Relaxed crystal structures

NIO5 (Cm), relaxed in r2SCAN+rVV10:
{"group": "Cm", "cell": {"a": 5.583, "b": 6.821, "c": 6.332, "beta": 90.12}, "sites": [["I", "2a", 0, 0, 0], ["O", "4b", -0.2025, 0.1985, -0.0155], ["O", "2a", 0.0175, 0, 0.3361], ["N", "2a", 0.2451, 0, 0.4182], ["O", "2a", 0.4128, 0, 0.2983], ["O", "2a", 0.2523, 0, 0.61]]}

Sb2(NH3)O3 (P31m), relaxed in r2SCAN+rVV10:
{"group": "P31m", "cell": {"a": 5.781, "c": 4.158}, "sites": [["Sb", "2b", "1/3", "2/3", 0.244], ["O", "3c", 0.4939, 0, -0.0102], ["N", "1a", 0, 0, 0.6277], ["H", "3c", 0.1602, 0, 0.7299]]}

BiO(NO3) (Cm), relaxed in r2SCAN+rVV10:
{"group": "Cm", "cell": {"a": 7.3, "b": 3.829, "c": 5.48, "beta": 90.84}, "sites": [["Bi", "2a", 0, 0, 0.03], ["O", "2a", 0.6482, 0, 1.0419], ["O", "2a", 0.0539, 0, 0.4852], ["N", "2a", 0.2265, 0, 0.5117], ["O", "2a", 0.3241, 0, 0.3288], ["O", "2a", 0.2928, 0, 0.7227]]}

Zn(IO3)(NO3) (P3), relaxed in r2SCAN+rVV10:
{"group": "P3", "cell": {"a": 5.002, "c": 5.278}, "sites": [["Zn", "1a", 0, 0, 0], ["I", "1b", "1/3", "2/3", 0.3537], ["O", "3d", 0.3283, 0.3446, 0.1951], ["N", "1c", "2/3", "1/3", 0.738], ["O", "3d", 0.3921, 0.1162, 0.7328]]}

Rb2(IO3)(NO3) (Cm), relaxed in r2SCAN+rVV10:
{"group": "Cm", "cell": {"a": 6.379, "b": 6.118, "c": 8.718, "beta": 87.44}, "sites": [["I", "2a", 0, 0, 0], ["O", "4b", -0.182, 0.2263, -0.0259], ["O", "2a", 0.0099, 0, 0.2059], ["Rb", "2a", 0.5074, 0, 0.2604], ["Rb", "2a", 0.5459, 0, 0.7331], ["N", "2a", 0.1313, 0, 0.5505], ["O", "2a", -0.0005, 0, 0.6631], ["O", "4b", 0.1995, 0.1776, 0.4976]]}

Rb2(IO3)(NO3) (Pmn21), relaxed in r2SCAN+rVV10:
{"group": "Pmn2_1", "cell": {"a": 6.136, "b": 8.419, "c": 6.576}, "sites": [["I", "2a", 0, 0.0155, 0], ["O", "4b", 0.2261, 0.0002, -0.1788], ["O", "2a", 0, 0.226, 0.043], ["Rb", "2a", 0, 0.2657, 0.4963], ["Rb", "2a", 0, 0.7286, 0.5579], ["N", "2a", 0, 0.5725, 0.1315], ["O", "2a", 0, 0.6621, -0.0218], ["O", "4b", 0.1767, 0.5309, 0.2104]]}

Ba(IO3)(NO3) (Cm), relaxed in r2SCAN+rVV10:
{"group": "Cm", "cell": {"a": 6.291, "b": 5.86, "c": 8.208, "beta": 78.07}, "sites": [["I", "2a", 0, 0, 0], ["O", "4b", -0.1939, 0.235, 0.0308], ["O", "2a", 0.0098, 0, 0.2208], ["Ba", "2a", 0.4599, 0, 0.2823], ["N", "2a", 0.0311, 0, 0.5709], ["O", "2a", -0.1191, 0, 0.6937], ["O", "4b", 0.1119, 0.1857, 0.5073]]}

Ba(IO3)(NO3) (Pmn21), relaxed in r2SCAN+rVV10:
{"group": "Pmn2_1", "cell": {"a": 6.037, "b": 9.685, "c": 5.317}, "sites": [["I", "2a", 0, 0.0199, 0], ["O", "4b", 0.2223, 0.0827, -0.2076], ["O", "2a", 0, 0.1718, 0.1965], ["Ba", "2a", 0, 0.3089, 0.6064], ["N", "2a", 0, 0.6008, 0.3079], ["O", "2a", 0, 0.6688, 0.1089], ["O", "4b", 0.1792, 0.5646, 0.409]]}

Rb2(IO3)(NO3) (Pc), relaxed in r2SCAN+rVV10:
{"group": "Pc", "cell": {"a": 4.447, "b": 8.303, "c": 9.121, "beta": 88.53}, "sites": [["I", "2a", 0, -0.0059, 0], ["O", "2a", -0.4072, -0.0289, 0.0216], ["O", "2a", 0.0389, -0.0166, -0.1987], ["O", "2a", 0.0298, 0.2097, 0.018], ["Rb", "2a", 0.5239, 0.2746, 0.2367], ["Rb", "2a", 0.5389, 0.7414, 0.2897], ["N", "2a", 0.147, 0.5733, 0.0376], ["O", "2a", 0.0032, 0.6531, -0.054], ["O", "2a", 0.0473, 0.558, 0.1669], ["O", "2a", 0.3967, 0.5137, 0.0016]]}

Rb2(IO3)(NO3) (Cm), relaxed in r2SCAN:
{"group": "Cm", "cell": {"a": 6.472, "b": 6.172, "c": 8.933, "beta": 86.97}, "sites": [["I", "2a", 0, 0, 0], ["O", "4b", -0.1772, 0.2248, -0.0266], ["O", "2a", 0.0074, 0, 0.2011], ["Rb", "2a", 0.4992, 0, 0.2606], ["Rb", "2a", 0.5523, 0, 0.7355], ["N", "2a", 0.1317, 0, 0.5531], ["O", "2a", 0.0063, 0, 0.6664], ["O", "4b", 0.1964, 0.176, 0.4994]]}
